Relaxed crystal structures

MgBeO2 (I-42d), relaxed in r2SCAN+rVV10:
{"group": "I-42d", "cell": {"a": 4.293, "c": 7.795}, "sites": [["Mg", "4a", 0, 0, 0], ["Be", "4b", 0, 0, 0.5], ["O", "8d", 0.3074, 0.25, 0.125]]}

MgSiN2 (P41212), relaxed in r2SCAN+rVV10:
{"group": "P4_12_12", "cell": {"a": 5.161, "c": 6.485}, "sites": [["Mg", "4a", 0.8113, 0.8113, 0], ["Si", "4a", 0.1838, 0.1838, 0], ["N", "8b", 0.3473, 0.2828, 0.7809]]}
